Relaxed surfaces of Sc27GeN24 (P4/mmm)

Miller indices refer to the conventional cell with roughly a = 4.5 Å, c = 31.3 Å. A slab's termination, or an adsorbate's site, needn't be the most stable one. Unless it was free, the lattice is the bulk crystal's, which may come from another functional.

A (001) slab (1 Ge, 24 N and 27 Sc atoms, net moment 1 μB), relaxed in r2SCAN with the first 40 atoms held:
52
Lattice="4.4834 0 0 0 4.4834 0 0 0 44.2402" pbc="T T F"
Sc 0 0 11.944
N 2.242 0 11.854
N 0 2.242 11.854
Sc 2.242 2.242 12.041
N 0 0 14.15
Sc 2.242 0 14.221
Sc 0 2.242 14.221
N 2.242 2.242 14.158
N 2.242 0 16.415
N 0 2.242 16.415
Sc 0 0 16.456
Sc 2.242 2.242 16.466
N 0 0 18.676
Sc 2.242 0 18.702
Sc 0 2.242 18.702
N 2.242 2.242 18.676
Sc 0 0 20.945
N 2.242 0 20.933
N 0 2.242 20.933
Sc 2.242 2.242 20.946
N 0 0 23.189
Sc 2.242 0 23.189
Sc 0 2.242 23.189
N 2.242 2.242 23.189
Sc 0 0 25.434
N 2.242 0 25.446
N 0 2.242 25.446
Sc 2.242 2.242 25.433
N 0 0 27.703
Sc 2.242 0 27.676
Sc 0 2.242 27.676
N 2.242 2.242 27.703
Sc 0 0 29.923
Sc 2.242 2.242 29.913
N 2.242 0 29.963
N 0 2.242 29.963
N 0 0 32.229
Sc 2.242 0 32.157
Sc 0 2.242 32.157
N 2.242 2.242 32.221
Sc 0 0 7.496
Ge 2.242 2.242 7.78
N 0 0 9.579
Sc 2.242 0 9.687
Sc 0 2.242 9.687
Sc 2.242 2.242 34.338
Sc 0 0 34.436
N 2.242 0 34.539
N 0 2.242 34.539
Sc 2.242 0 36.631
Sc 0 2.242 36.631
N 0 0 36.743

A (101) slab (3 Ge, 72 N and 81 Sc atoms, net moment 4.3 μB), relaxed in r2SCAN with the first 75 atoms held:
156
Lattice="4.4834 0 0 0 31.7964 0 0 0 29.816" pbc="T T F"
Sc 0 1.281 11.889
Sc 0 17.172 11.888
N 2.242 17.184 11.889
N 0 3.411 12.192
Sc 2.242 3.596 12.218
N 0 19.418 12.207
Sc 2.242 19.392 12.204
N 2.242 5.693 12.517
Sc 0 5.755 12.526
Sc 0 21.616 12.52
N 2.242 21.656 12.526
N 0 7.928 12.835
Sc 2.242 7.977 12.842
Sc 2.242 23.828 12.836
N 0 23.899 12.846
Sc 0 10.192 13.158
N 2.242 10.165 13.154
Sc 0 26.083 13.157
N 2.242 26.172 13.169
N 0 12.4 13.472
Sc 2.242 12.413 13.474
Sc 2.242 28.303 13.473
N 0 28.415 13.489
Sc 0 14.634 13.79
N 2.242 14.634 13.79
Sc 0 30.532 13.79
N 0 0.853 14.092
Sc 2.242 0.965 14.108
N 0 16.868 14.109
Sc 2.242 16.855 14.107
N 2.242 3.095 14.411
Sc 0 3.184 14.424
Sc 0 19.076 14.423
N 2.242 19.102 14.427
N 0 5.369 14.735
Sc 2.242 5.439 14.745
N 0 21.34 14.745
Sc 2.242 21.29 14.738
N 2.242 7.612 15.055
Sc 0 7.652 15.06
Sc 0 23.512 15.055
N 2.242 23.575 15.064
N 0 9.849 15.373
Sc 2.242 9.875 15.377
Sc 2.242 25.671 15.362
N 0 25.856 15.389
Sc 0 12.096 15.693
N 2.242 12.084 15.692
Sc 0 27.986 15.692
N 0 14.318 16.01
Sc 2.242 14.318 16.01
Ge 2.242 30.216 16.01
Sc 0 0.649 16.327
Sc 0 16.54 16.326
N 2.242 16.552 16.328
N 0 2.779 16.631
N 0 18.786 16.646
Sc 2.242 18.76 16.642
Sc 2.242 2.964 16.657
Sc 0 5.123 16.964
N 2.242 5.061 16.956
Sc 0 20.984 16.959
N 2.242 21.024 16.965
N 0 7.295 17.274
Sc 2.242 7.345 17.281
Sc 2.242 23.196 17.274
N 0 23.267 17.284
N 2.242 9.533 17.593
Sc 0 9.559 17.596
Sc 0 25.451 17.595
N 2.242 25.54 17.608
N 0 11.768 17.911
Sc 2.242 11.781 17.913
Sc 2.242 27.67 17.911
N 0 27.783 17.927
Sc 0 2.027 7.557
N 0 4.034 7.761
Sc 2.242 4.287 7.856
N 2.242 6.342 8.106
Sc 0 6.448 8.161
N 0 8.566 8.423
Sc 2.242 8.64 8.464
N 2.242 10.803 8.742
Sc 0 10.842 8.773
N 0 13.036 9.062
Sc 2.242 13.05 9.087
Sc 0 15.262 9.403
N 2.242 15.273 9.384
Sc 0 31.115 9.52
N 0 1.457 9.632
Sc 2.242 1.604 9.737
N 0 17.505 9.707
Sc 2.242 17.475 9.725
Sc 0 3.842 10.026
N 2.242 3.79 9.953
Sc 0 19.688 10.043
N 2.242 19.736 10.027
N 0 6.037 10.274
Sc 2.242 6.083 10.325
N 0 21.972 10.338
Sc 2.242 21.894 10.358
Sc 0 8.297 10.635
N 2.242 8.278 10.597
Sc 0 24.098 10.678
N 2.242 24.192 10.662
N 0 10.504 10.913
Sc 2.242 10.513 10.942
N 0 26.467 10.93
Sc 2.242 26.234 10.96
N 2.242 12.731 11.232
Sc 0 12.732 11.255
Sc 0 28.537 11.281
N 0 14.957 11.55
Ge 2.242 30.819 11.506
Sc 2.242 14.951 11.573
Sc 0 14 18.229
N 2.242 13.995 18.25
N 0 0.274 18.446
Sc 2.242 16.219 18.549
Sc 0 29.913 18.495
N 0 16.223 18.567
Sc 2.242 0.403 18.663
N 2.242 2.472 18.831
Sc 0 2.588 18.787
Sc 0 18.438 18.865
N 2.242 18.452 18.885
N 0 4.733 19.135
Sc 2.242 4.826 19.145
Sc 2.242 20.649 19.177
N 0 20.681 19.197
Sc 0 7.036 19.441
N 2.242 6.968 19.457
Sc 0 22.87 19.491
N 2.242 22.916 19.514
N 0 9.209 19.773
Sc 2.242 9.257 19.76
Sc 2.242 25.017 19.784
N 0 25.17 19.818
N 2.242 11.442 20.091
Sc 0 11.474 20.076
Ge 2.242 29.226 20.225
Sc 0 27.451 20.292
N 0 13.676 20.415
Sc 2.242 13.69 20.399
Sc 0 15.907 20.717
N 2.242 15.912 20.735
Sc 2.242 18.121 21.034
N 0 18.141 21.054
Sc 0 20.342 21.347
N 2.242 20.378 21.366
Sc 2.242 22.534 21.673
N 0 22.574 21.683
Sc 0 24.786 21.938
N 2.242 24.856 21.979
N 0 26.889 22.289
Sc 2.242 26.879 22.417

A (101) slab (3 Ge, 72 N and 81 Sc atoms, net moment 0.4 μB), relaxed in r2SCAN with the first 58 atoms held:
156
Lattice="4.4834 0 0 0 31.7964 0 0 0 27.8993" pbc="T T F"
N 0 14.95 11.572
Sc 2.242 14.95 11.572
Ge 2.242 30.848 11.572
Sc 0 1.281 11.89
Sc 0 17.172 11.889
N 2.242 17.184 11.89
N 0 3.411 12.193
Sc 2.242 3.596 12.219
N 0 19.418 12.209
Sc 2.242 19.392 12.205
N 2.242 5.693 12.518
Sc 0 5.755 12.527
Sc 0 21.616 12.522
N 2.242 21.656 12.527
N 0 7.928 12.836
Sc 2.242 7.977 12.843
Sc 2.242 23.828 12.837
N 0 23.899 12.847
Sc 0 10.192 13.159
N 2.242 10.165 13.155
Sc 0 26.083 13.158
N 2.242 26.172 13.17
N 0 12.4 13.473
Sc 2.242 12.413 13.475
Sc 2.242 28.303 13.474
N 0 28.415 13.49
Sc 0 14.634 13.791
N 2.242 14.634 13.791
Sc 0 30.532 13.791
N 0 0.853 14.093
Sc 2.242 0.965 14.109
N 0 16.868 14.11
Sc 2.242 16.855 14.108
N 2.242 3.095 14.412
Sc 0 3.184 14.425
Sc 0 19.076 14.424
N 2.242 19.102 14.428
N 0 5.369 14.736
Sc 2.242 5.439 14.746
N 0 21.34 14.747
Sc 2.242 21.29 14.739
N 2.242 7.612 15.056
Sc 0 7.652 15.061
Sc 0 23.512 15.056
N 2.242 23.575 15.065
N 0 9.849 15.374
Sc 2.242 9.875 15.378
Sc 2.242 25.671 15.363
N 0 25.856 15.39
Sc 0 12.096 15.694
N 2.242 12.084 15.693
Sc 0 27.986 15.693
N 0 14.318 16.011
Sc 2.242 14.318 16.011
Ge 2.242 30.216 16.011
Sc 0 0.649 16.328
Sc 0 16.54 16.327
N 2.242 16.552 16.329
Sc 0 18.103 7.447
N 2.242 18.079 7.44
Sc 0 2.033 7.553
N 0 4.036 7.758
N 0 20.136 7.818
Sc 2.242 20.129 7.844
Sc 2.242 4.284 7.852
N 2.242 6.335 8.107
N 2.242 22.359 8.128
Sc 0 6.436 8.162
Sc 0 22.305 8.155
N 0 8.553 8.425
N 0 24.549 8.449
Sc 2.242 8.622 8.466
Sc 2.242 24.472 8.45
N 2.242 10.776 8.746
Sc 0 10.812 8.777
Sc 0 26.666 8.806
N 2.242 26.794 8.759
Sc 2.242 28.826 9.047
N 0 12.999 9.078
Sc 2.242 13.009 9.103
N 0 29.005 9.168
Sc 0 15.157 9.422
N 2.242 15.171 9.406
Sc 2.242 17.412 9.486
N 0 17.458 9.5
Sc 0 31.069 9.487
N 0 1.482 9.617
Sc 2.242 1.587 9.716
N 2.242 3.78 9.945
Sc 0 3.828 10.024
Sc 0 19.731 10.012
N 2.242 19.761 9.988
N 0 6.03 10.277
Sc 2.242 6.073 10.327
Sc 2.242 21.943 10.324
N 0 21.972 10.292
Sc 0 8.283 10.639
N 2.242 8.265 10.601
Sc 0 24.156 10.644
N 2.242 24.2 10.618
N 0 10.488 10.92
Sc 2.242 10.496 10.948
N 0 26.442 10.933
Sc 2.242 26.297 10.958
Sc 0 12.701 11.277
N 2.242 12.703 11.252
Sc 0 28.6 11.289
Sc 2.242 2.96 16.641
Sc 2.242 18.791 16.621
N 0 2.811 16.66
N 0 18.804 16.655
Sc 0 5.111 16.949
Sc 0 21.003 16.947
N 2.242 5.063 16.975
N 2.242 21.022 16.989
N 0 7.287 17.287
Sc 2.242 7.319 17.265
Sc 2.242 23.218 17.261
N 0 23.257 17.317
Sc 0 9.535 17.58
N 2.242 9.522 17.608
Sc 0 25.493 17.576
N 2.242 25.516 17.65
Sc 2.242 27.74 17.739
N 0 27.753 17.842
N 0 11.736 17.913
Sc 2.242 11.754 17.89
N 0 0.265 18.442
N 2.242 14.047 18.401
Sc 0 14.074 18.417
Sc 0 29.948 18.392
N 0 16.338 18.499
Sc 2.242 16.331 18.477
Sc 2.242 0.415 18.655
N 2.242 2.464 18.838
Sc 0 2.597 18.792
Sc 0 18.48 18.794
N 2.242 18.517 18.829
N 0 4.719 19.142
Sc 2.242 4.809 19.146
Sc 2.242 20.672 19.121
N 0 20.757 19.168
Sc 0 6.996 19.437
Sc 0 22.873 19.426
N 2.242 6.943 19.453
N 2.242 22.996 19.484
Sc 2.242 9.176 19.748
Sc 2.242 25.034 19.739
N 0 9.139 19.769
N 0 25.335 19.85
Sc 0 27.441 20.011
Sc 0 11.357 20.056
N 2.242 11.359 20.08
Ge 2.242 29.124 20.099
N 0 13.416 20.456
Sc 2.242 13.386 20.456

A (102) slab (3 Ge, 72 N and 81 Sc atoms, net moment 2.9 μB), relaxed in r2SCAN with the first 104 atoms held:
156
Lattice="4.4834 0 0 0 32.7309 0 0 0 31.851" pbc="T T F"
Sc 0 0.323 11.762
N 0 16.693 11.763
Sc 2.242 16.681 11.76
N 0 9.568 12.064
Sc 2.242 9.593 12.072
Sc 0 25.953 12.07
N 2.242 26.039 12.094
N 0 2.393 12.351
Sc 2.242 2.573 12.403
Sc 0 18.839 12.374
N 2.242 18.864 12.381
N 2.242 11.739 12.683
Sc 0 11.75 12.686
Sc 2.242 28.109 12.684
N 0 28.218 12.715
N 2.242 4.609 12.983
Sc 0 4.67 13
N 0 21.038 13.001
Sc 2.242 20.99 12.987
N 0 13.909 13.301
Sc 2.242 13.909 13.301
Sc 0 30.274 13.301
N 0 6.78 13.601
Sc 2.242 6.828 13.615
Sc 0 23.148 13.602
N 2.242 23.209 13.619
Sc 0 16.067 13.916
N 2.242 16.079 13.919
N 0 32.331 13.887
Sc 2.242 32.44 13.918
Sc 0 8.979 14.228
N 2.242 8.954 14.22
Sc 2.242 25.245 14.199
N 0 25.425 14.25
N 2.242 1.779 14.507
Sc 0 1.865 14.532
N 0 18.25 14.537
Sc 2.242 18.224 14.53
N 0 11.125 14.839
Sc 2.242 11.137 14.842
Sc 0 27.494 14.84
N 0 3.987 15.136
Sc 0 20.385 15.145
Sc 2.242 4.056 15.156
N 2.242 20.424 15.157
Sc 0 13.295 15.457
N 2.242 13.295 15.457
Ge 2.242 29.66 15.457
Sc 0 6.205 15.768
N 2.242 6.166 15.757
Sc 2.242 22.534 15.758
N 0 22.603 15.777
N 0 15.465 16.075
Sc 2.242 15.452 16.071
Sc 0 31.826 16.074
N 0 8.34 16.376
Sc 2.242 8.365 16.383
Sc 0 24.724 16.382
N 2.242 24.811 16.406
N 0 1.165 16.663
Sc 2.242 1.344 16.714
Sc 0 17.61 16.686
N 2.242 17.636 16.693
Sc 0 10.522 16.998
N 2.242 10.511 16.995
Sc 2.242 26.88 16.996
N 0 26.989 17.027
Sc 0 3.442 17.312
N 2.242 3.381 17.295
N 0 19.81 17.313
Sc 2.242 19.761 17.299
N 0 12.681 17.613
Sc 2.242 12.681 17.613
Sc 0 29.046 17.613
N 0 5.552 17.913
Sc 2.242 5.6 17.927
Sc 0 21.92 17.914
N 2.242 21.981 17.931
Sc 0 14.839 18.228
N 2.242 14.851 18.231
N 0 31.103 18.199
Sc 2.242 31.212 18.23
N 2.242 7.726 18.532
Sc 0 7.751 18.539
Sc 2.242 24.017 18.511
N 0 24.197 18.562
Sc 0 0.637 18.844
N 2.242 0.551 18.819
N 0 17.021 18.849
Sc 2.242 16.996 18.842
N 0 9.897 19.151
Sc 2.242 9.909 19.154
Sc 0 26.266 19.152
N 0 2.759 19.448
Sc 2.242 2.827 19.468
Sc 0 19.156 19.457
N 2.242 19.195 19.468
Sc 0 12.067 19.769
N 2.242 12.067 19.769
Ge 2.242 28.432 19.769
N 2.242 4.938 20.069
Sc 0 4.977 20.08
Sc 2.242 21.306 20.07
N 0 21.374 20.089
Sc 0 1.562 7.592
N 0 3.533 8.052
Sc 2.242 3.79 8.175
N 2.242 5.812 8.691
Sc 0 5.921 8.763
N 0 7.988 9.312
Sc 2.242 8.057 9.365
N 0 0.696 9.544
Sc 0 31.281 9.493
Sc 2.242 0.873 9.685
N 2.242 10.17 9.938
Sc 0 10.201 9.977
N 2.242 3.034 10.186
Sc 0 3.094 10.262
N 0 12.338 10.561
Sc 2.242 12.353 10.587
N 0 5.231 10.801
Sc 2.242 5.277 10.857
Sc 0 14.508 11.198
N 2.242 14.515 11.172
Ge 2.242 31.048 11.251
N 2.242 7.415 11.425
Sc 0 7.431 11.471
N 0 14.215 20.394
Sc 2.242 14.208 20.37
Sc 2.242 7.151 20.644
Sc 0 23.507 20.647
N 0 7.109 20.657
N 2.242 23.554 20.71
Sc 0 16.363 20.984
N 2.242 16.385 21.014
Sc 2.242 25.833 21.212
Sc 0 9.304 21.253
N 2.242 9.281 21.264
N 0 25.674 21.311
N 0 18.548 21.623
Sc 2.242 18.507 21.585
N 0 11.438 21.882
Sc 2.242 11.451 21.868
Sc 0 20.712 22.401
N 2.242 20.789 22.395
Sc 0 13.593 22.48
N 2.242 13.595 22.494
Sc 2.242 22.909 22.714
N 0 23.084 22.845
N 0 15.721 23.105
Sc 2.242 15.713 23.084
Sc 0 25.05 23.248
Sc 0 17.845 23.687
N 2.242 17.877 23.716
N 0 19.861 24.342
Sc 2.242 19.812 24.359
